Relaxed point defects in Ga2AlN3 (Cmc21)

Each is one defect in a periodic cell, named by the atoms that it adds and removes. Nearby atoms may have rearranged, and its site needn't be the most stable one. Unless it was free, the lattice is the bulk crystal's, which may come from another functional.

One N vacancy (Al16Ga32N47, net moment 1 μB), relaxed in r2SCAN:
95
Lattice="0 -10.9285 0 9.4687 5.4642 0 0 -16.3927 10.246" pbc="T T T"
Ga 3.151 -7.302 0.017
Ga 6.299 -7.278 0.001
Al 4.72 -4.568 0.003
Ga 1.564 -4.544 0
Al 0.012 -1.806 0.016
Al 4.719 0.898 0.002
Ga 7.893 0.934 0.003
Ga 1.475 -9.963 0.053
N 0.061 -12.738 1.916
N 4.75 -10.076 1.893
N 0.006 -7.329 1.875
N 4.726 -4.624 1.898
N 7.928 -4.538 1.939
N 3.176 -7.348 1.978
N 6.284 -7.266 1.957
N 1.546 -4.541 1.957
N 3.213 -1.805 1.95
N 6.285 -1.807 1.954
N 7.945 0.951 1.959
Al 9.46 -3.628 2.498
Al 0.026 -14.534 2.562
Al 4.748 -11.836 2.565
Ga 1.662 -11.738 2.601
Ga 3.123 -9.245 2.608
Ga 6.305 -9.112 2.565
Ga 1.579 -6.395 2.56
Al 4.724 -6.4 2.565
Ga 7.914 -6.383 2.56
Ga 3.166 -3.652 2.562
Ga 6.296 -3.659 2.56
Ga 7.905 -0.91 2.556
N 0.029 -9.076 4.403
N 3.201 -14.594 4.516
N 0.004 -14.524 4.454
N 7.937 -11.87 4.508
N 4.742 -11.797 4.461
N 6.277 -9.132 4.518
N 1.546 -6.397 4.513
N 7.93 -6.396 4.513
N 4.736 -6.333 4.457
N 6.282 -3.669 4.515
N 1.551 -11.868 4.557
N 3.209 -9.126 4.568
Al 0.012 -18.233 5.107
Ga 1.573 -15.475 5.117
Al 4.738 -15.497 5.123
Al 0.001 -12.759 5.118
Ga 3.178 -12.752 5.14
Ga 6.31 -12.747 5.125
Ga 1.582 -10.016 5.142
Al 4.746 -10.036 5.141
Ga 7.903 -10.017 5.11
Ga 3.17 -7.275 5.133
Ga 6.305 -7.281 5.124
Ga 7.913 -4.548 5.111
N 0.002 -18.262 7.005
N 4.729 -15.527 7.019
N 4.733 -10.069 7.032
N 9.463 -7.318 7.006
N 1.534 -20.92 7.094
N 3.19 -18.185 7.089
N 6.273 -18.191 7.079
N 1.531 -15.456 7.068
N 7.933 -15.451 7.07
N 3.195 -12.736 7.093
N 6.272 -12.729 7.08
N 7.917 -10.004 7.06
Al 9.451 -9.088 7.647
Ga 3.164 -20.037 7.689
Ga 1.564 -17.297 7.689
Al 4.733 -17.29 7.687
Ga 7.898 -17.303 7.681
Ga 3.152 -14.587 7.698
Ga 6.3 -14.578 7.683
Al 9.467 -14.552 7.696
Ga 1.567 -11.847 7.685
Al 4.731 -11.834 7.699
Ga 7.901 -11.849 7.679
Ga 6.301 -9.114 7.686
N 9.399 -19.951 9.513
N 1.538 -22.787 9.642
N 4.72 -22.73 9.594
N 6.255 -20.056 9.641
N 3.186 -20.049 9.645
N 1.537 -17.295 9.647
N 4.732 -17.256 9.578
N 7.918 -17.303 9.638
N 6.261 -14.589 9.639
N 9.466 -14.506 9.592
N 7.927 -11.861 9.638
N 3.162 -14.61 9.657
Ga 7.885 -20.935 10.224
Ga 3.158 -18.194 10.243
Ga 6.299 -18.204 10.242
Al 9.456 -18.214 10.222
